Relaxed structures: P63/mmc Mg(10-10) on P-3m1 La2O2Se(01-11)

4 cells of Mg(10-10) on 2 of La2O2Se(01-11), with [2-423] along [2-1-10]; the film is strained by +3.0% and −4.1% in the plane and −0.1% along its normal. The learned potential PET-MAD placed the film on the substrate, for up to three pairs of terminations. DFT then relaxed up to 6 Å on each side of the interface, with the rest of the substrate held and the rest of the film rigid, and the same atoms of each slab alone.

The interface (La24Mg40O24Se12), relaxed in r2SCAN+rVV10:
100
Lattice="-8.148 0 0 2.037 -7.9754 0 0 0 44.8" pbc="T T F"
O -6.114 -4.675 6.91
O -2.04 -4.675 6.91
La -4.08 -5.737 7.434
La -0.006 -5.737 7.434
Se -4.076 -0.221 7.395
Se -0.002 -0.221 7.395
La -6.113 -2.572 7.82
La -2.039 -2.572 7.82
O -4.074 -3.591 8.588
O -0.001 -3.591 8.588
O -4.076 -6.259 9.778
O -0.002 -6.259 9.778
La -6.115 -7.34 10.531
La -2.041 -7.34 10.531
Se -6.113 -1.725 10.726
Se -2.039 -1.725 10.726
La -4.075 -4.112 10.893
La -0.001 -4.112 10.893
O -6.111 -5.186 11.616
O -2.037 -5.186 11.616
O -6.111 -7.814 12.943
O -2.037 -7.814 12.943
La -6.111 -0.924 13.718
La -2.037 -0.924 13.718
Se -4.074 -3.293 13.861
Se 0 -3.293 13.861
La -6.111 -5.662 14.004
La -2.037 -5.662 14.004
O -4.074 -6.747 14.78
O 0 -6.747 14.78
O -6.111 -1.4 16.107
O -2.037 -1.4 16.107
La -4.074 -2.485 16.883
La 0 -2.485 16.883
Se -6.111 -4.854 17.026
Se -2.037 -4.854 17.026
La -4.074 -7.222 17.169
La 0 -7.222 17.169
O -4.074 -0.333 17.944
O 0 -0.333 17.944
O -4.091 -2.965 19.258
O 0.022 -2.965 19.262
La -2.024 -4.067 19.998
La -6.12 -4.039 20.057
Se -4.07 -6.412 20.19
Se 0.002 -6.421 20.224
La -4.088 -0.814 20.333
La 0.021 -0.796 20.347
O -2.043 -1.881 21.017
O -6.096 -1.893 21.14
O -2.003 -4.561 22.343
O -6.142 -4.53 22.444
La -4.087 -5.578 23.147
La -0.002 -5.577 23.256
La -2.03 -2.353 23.326
Se -6.107 -7.96 23.38
Se -4.062 -0.004 23.502
La -6.11 -2.382 23.561
O -3.997 -3.425 24.08
O -0.069 -3.348 24.147
Mg -3.677 -3.773 26.086
Mg -0.439 -3.116 26.117
Mg -3.491 -0.648 26.141
Mg -3.916 -6.869 26.544
Mg -6.326 -5.065 26.583
Mg -0.573 -0.07 26.938
Mg -1.127 -5.83 27.147
Mg -6.055 -1.979 27.28
Mg -2.163 -2.123 28.766
Mg 0.42 -4.028 29.129
Mg -4.633 -0.03 29.1
Mg -5.193 -6.078 29.206
Mg 0.16 -7.077 29.905
Mg -2.39 -5.051 29.935
Mg -4.916 -3.076 29.942
Mg -7.508 -1.084 29.931
Mg -3.925 -7.072 31.794
Mg -6.471 -5.078 31.794
Mg -0.869 -3.084 31.794
Mg -3.416 -1.09 31.794
Mg -1.123 -6.075 32.674
Mg -3.67 -4.082 32.674
Mg -6.216 -2.088 32.674
Mg -0.614 -0.094 32.674
Mg -5.197 -6.073 34.548
Mg 0.404 -4.079 34.548
Mg -2.142 -2.085 34.548
Mg -4.688 -0.092 34.548
Mg 0.148 -7.073 35.377
Mg -2.398 -5.079 35.377
Mg -4.944 -3.085 35.377
Mg -7.491 -1.091 35.377
Mg -3.925 -7.071 37.302
Mg -6.472 -5.077 37.302
Mg -0.87 -3.083 37.302
Mg -3.416 -1.09 37.302
Mg -1.125 -6.074 38.075
Mg -3.671 -4.08 38.075
Mg -6.218 -2.086 38.075
Mg -0.616 -0.092 38.075

The strained slab of P63/mmc Mg(10-10) alone (Mg40), relaxed in r2SCAN+rVV10:
40
Lattice="-8.148 0 0 2.037 -7.9754 0 0 0 25.6" pbc="T T F"
Mg -3.891 -7.023 6.955
Mg -6.438 -5.029 6.955
Mg -0.836 -3.035 6.955
Mg -3.382 -1.041 6.955
Mg -1.091 -6.026 7.687
Mg -3.637 -4.032 7.687
Mg -6.183 -2.038 7.687
Mg -0.582 -0.044 7.687
Mg -5.165 -6.027 9.695
Mg 0.436 -4.033 9.695
Mg -2.11 -2.039 9.695
Mg -4.656 -0.045 9.695
Mg 0.182 -7.024 10.505
Mg -2.365 -5.03 10.505
Mg -4.911 -3.036 10.505
Mg -7.457 -1.042 10.505
Mg -3.893 -7.024 12.359
Mg -6.439 -5.03 12.359
Mg -0.838 -3.036 12.359
Mg -3.384 -1.043 12.359
Mg -1.092 -6.028 13.238
Mg -3.638 -4.034 13.238
Mg -6.184 -2.04 13.238
Mg -0.583 -0.046 13.238
Mg -5.166 -6.025 15.113
Mg 0.436 -4.032 15.113
Mg -2.11 -2.038 15.113
Mg -4.657 -0.044 15.113
Mg 0.18 -7.025 15.941
Mg -2.367 -5.031 15.941
Mg -4.913 -3.037 15.941
Mg -7.459 -1.044 15.941
Mg -3.894 -7.024 17.866
Mg -6.44 -5.03 17.866
Mg -0.838 -3.036 17.866
Mg -3.385 -1.042 17.866
Mg -1.094 -6.026 18.64
Mg -3.64 -4.032 18.64
Mg -6.186 -2.038 18.64
Mg -0.584 -0.044 18.64
